Relaxed structures: Cs3K2AuAs2

Films of Cs3K2AuAs2 with (11-20) faces were cut to different thicknesses. Each has the bulk's composition, and bare surfaces. Indices refer to the conventional cell of the ordered crystal (R-3m). The in-plane lattice was held at the bulk's, and all atoms relaxed.

The (11-20) surface of Cs3K2AuAs2 (R-3m), 6.0 Å film, relaxed in r2SCAN:
16
Lattice="9.8895 -0.0089 0 -3.6768 9.7891 0 0 0 15.976" pbc="T T F"
Cs 4.581 2.61 5.898
Cs -1.838 4.895 5.946
Cs 1.631 7.17 5.898
K 0.439 1.742 6.572
K 5.774 8.038 6.572
As 7.351 0.522 7.573
As -1.138 9.258 7.573
Au 4.945 -0.004 7.868
Au 3.106 4.89 8.108
As 0.7 4.363 8.403
As 5.512 5.417 8.403
K 7.612 3.144 9.404
K -1.399 6.637 9.404
Cs 0 0 10.03
Cs 3.47 2.275 10.078
Cs 2.743 7.505 10.078

The (11-20) surface of Cs3K2AuAs2 (R-3m), 6.0 Å film, relaxed in PBEsol:
16
Lattice="9.7738 0.0003 0 -3.6248 9.6507 0 0 0 15.976" pbc="T T F"
Cs 4.578 2.581 5.941
Cs 1.571 7.07 5.941
Cs -1.812 4.825 5.993
K 0.451 1.737 6.558
K 5.698 7.914 6.558
As 7.28 0.516 7.577
As -1.131 9.135 7.577
Au 4.887 0 7.894
Au 3.075 4.825 8.082
As 0.681 4.31 8.399
As 5.468 5.341 8.399
K 7.511 3.089 9.418
K -1.362 6.562 9.418
Cs 0 0 9.983
Cs 3.384 2.245 10.035
Cs 2.765 7.406 10.035

The (11-20) surface of Cs3K2AuAs2 (R-3m), 8.9 Å film, relaxed in r2SCAN:
24
Lattice="9.8895 -0.0089 0 -3.6768 9.7891 0 0 0 18.9521" pbc="T T F"
Cs 4.54 3.217 6.121
Cs 1.672 6.563 6.121
K 0.532 1.72 6.23
K 5.681 8.06 6.23
Au 4.945 -0.004 6.531
As 7.285 0.913 6.653
As -1.072 8.868 6.653
Cs -1.838 4.895 6.786
Cs 0 0 9.476
Cs 3.546 1.406 9.476
K 7.35 2.66 9.476
As 0.731 4.084 9.476
Au 3.106 4.89 9.476
As 5.481 5.697 9.476
K -1.137 7.12 9.476
Cs 2.667 8.374 9.476
Cs -1.838 4.895 12.166
As 7.285 0.913 12.299
As -1.072 8.868 12.299
Au 4.945 -0.004 12.421
K 0.532 1.72 12.722
K 5.681 8.06 12.722
Cs 4.54 3.217 12.831
Cs 1.672 6.563 12.831

The (11-20) surface of Cs3K2AuAs2 (R-3m), 8.9 Å film, relaxed in PBEsol:
24
Lattice="9.7738 0.0003 0 -3.6248 9.6507 0 0 0 18.9521" pbc="T T F"
K 0.55 1.706 6.244
Cs 4.516 3.192 6.186
Cs 1.633 6.459 6.186
K 5.599 7.945 6.244
Au 4.887 0 6.561
As 7.208 0.921 6.691
As -1.059 8.73 6.691
Cs -1.812 4.825 6.829
Cs 0 0 9.476
Cs 3.469 1.367 9.476
K 7.234 2.624 9.476
As 0.716 4.019 9.476
Au 3.075 4.825 9.476
As 5.433 5.632 9.476
K -1.085 7.027 9.476
Cs 2.68 8.284 9.476
Cs -1.812 4.825 12.123
As 7.208 0.921 12.261
As -1.059 8.73 12.261
Au 4.887 0 12.391
K 0.55 1.706 12.708
K 5.599 7.945 12.708
Cs 4.516 3.192 12.766
Cs 1.633 6.459 12.766

The (11-20) surface of Cs3K2AuAs2 (R-3m), 11.9 Å film, relaxed in r2SCAN:
32
Lattice="9.8895 -0.0089 0 -3.6768 9.7891 0 0 0 21.9281" pbc="T T F"
Cs 4.519 3.209 6.136
Cs 1.694 6.571 6.136
K 0.548 1.747 6.301
K 5.665 8.033 6.301
Cs -1.838 4.895 6.606
Au 4.945 -0.004 6.676
As 7.281 0.923 6.817
As -1.068 8.858 6.817
As 0.759 3.993 9.133
Au 3.106 4.89 9.149
As 5.454 5.787 9.133
Cs 0 0 9.465
Cs 3.537 1.325 9.564
K 7.4 2.796 9.559
K -1.187 6.984 9.559
Cs 2.675 8.455 9.564
K 0.651 2.09 12.369
Cs 4.514 3.561 12.364
Cs 1.699 6.219 12.364
K 5.562 7.691 12.369
Cs -1.838 4.895 12.463
Au 4.945 -0.004 12.779
As 7.292 0.893 12.795
As -1.079 8.887 12.795
As 0.77 3.963 15.111
As 5.443 5.817 15.111
Cs 0 0 15.322
Au 3.106 4.89 15.252
K 7.503 3.138 15.627
K -1.291 6.642 15.627
Cs 3.532 1.676 15.792
Cs 2.681 8.104 15.792

The (11-20) surface of Cs3K2AuAs2 (R-3m), 11.9 Å film, relaxed in PBEsol:
32
Lattice="9.7738 0.0003 0 -3.6248 9.6507 0 0 0 21.9281" pbc="T T F"
Cs 4.514 3.189 6.209
Cs 1.635 6.462 6.209
K 0.573 1.74 6.308
K 5.576 7.911 6.308
Au 4.887 0 6.727
Cs -1.812 4.825 6.701
As 7.207 0.93 6.882
As -1.058 8.721 6.882
As 0.745 3.934 9.144
As 5.404 5.717 9.144
Au 3.075 4.825 9.171
Cs 0 0 9.421
Cs 3.478 1.306 9.579
K 7.297 2.757 9.616
K -1.148 6.894 9.616
Cs 2.671 8.345 9.579
K 0.665 2.068 12.312
Cs 4.483 3.52 12.349
Cs 1.666 6.131 12.349
K 5.484 7.583 12.312
Cs -1.812 4.825 12.508
Au 4.887 0 12.758
As 7.217 0.892 12.784
As -1.068 8.759 12.784
As 0.755 3.896 15.047
As 5.394 5.755 15.047
Cs 0 0 15.227
Au 3.075 4.825 15.201
K 7.388 3.085 15.62
K -1.239 6.566 15.62
Cs 3.447 1.637 15.719
Cs 2.702 8.014 15.719

The (11-20) surface of Cs3K2AuAs2 (R-3m), 14.9 Å film, relaxed in r2SCAN:
40
Lattice="9.8895 -0.0089 0 -3.6768 9.7891 0 0 0 24.9041" pbc="T T F"
Cs 4.548 3.215 6.06
Cs 1.665 6.566 6.06
K 0.543 1.735 6.287
K 5.67 8.045 6.287
Au 4.945 -0.004 6.555
As 7.278 0.933 6.71
Cs -1.838 4.895 6.679
As -1.065 8.848 6.71
Au 3.106 4.89 9.234
As 0.746 4.029 9.27
As 5.467 5.752 9.27
Cs 3.558 1.373 9.449
Cs 2.654 8.407 9.449
Cs 0 0 9.5
K 7.389 2.743 9.514
K -1.177 7.037 9.514
Au 4.945 -0.004 12.452
As 7.311 0.882 12.452
K 0.628 2.083 12.452
Cs 4.498 3.579 12.452
Cs -1.838 4.895 12.452
Cs 1.715 6.201 12.452
K 5.585 7.697 12.452
As -1.098 8.898 12.452
Cs 0 0 15.405
K 7.389 2.743 15.39
K -1.177 7.037 15.39
Cs 3.558 1.373 15.455
Cs 2.654 8.407 15.455
As 0.746 4.029 15.635
As 5.467 5.752 15.635
Au 3.106 4.89 15.67
As 7.278 0.933 18.194
Cs -1.838 4.895 18.225
As -1.065 8.848 18.194
Au 4.945 -0.004 18.349
K 0.543 1.735 18.618
K 5.67 8.045 18.618
Cs 4.548 3.215 18.844
Cs 1.665 6.566 18.844

The (11-20) surface of Cs3K2AuAs2 (R-3m), 14.9 Å film, relaxed in PBEsol:
40
Lattice="9.7738 0.0003 0 -3.6248 9.6507 0 0 0 24.9041" pbc="T T F"
Cs 4.531 3.191 6.168
Cs 1.618 6.46 6.168
K 0.562 1.723 6.329
K 5.587 7.928 6.329
Au 4.887 0 6.63
As 7.202 0.94 6.794
Cs -1.812 4.825 6.781
As -1.053 8.711 6.794
As 0.73 3.969 9.31
Au 3.075 4.825 9.284
As 5.419 5.682 9.31
Cs 0 0 9.512
Cs 3.488 1.344 9.49
Cs 2.661 8.307 9.49
K 7.278 2.7 9.571
K -1.129 6.951 9.571
Au 4.887 0 12.452
As 7.237 0.872 12.452
K 0.639 2.056 12.452
Cs 4.464 3.539 12.452
Cs -1.812 4.825 12.452
Cs 1.685 6.112 12.452
K 5.51 7.595 12.452
As -1.088 8.779 12.452
K 7.278 2.7 15.333
K -1.129 6.951 15.333
Cs 0 0 15.392
Cs 3.488 1.344 15.414
Cs 2.661 8.307 15.414
As 0.73 3.969 15.594
Au 3.075 4.825 15.621
As 5.419 5.682 15.594
As 7.202 0.94 18.11
Cs -1.812 4.825 18.123
As -1.053 8.711 18.11
Au 4.887 0 18.274
K 0.562 1.723 18.575
K 5.587 7.928 18.575
Cs 4.531 3.191 18.737
Cs 1.618 6.46 18.737
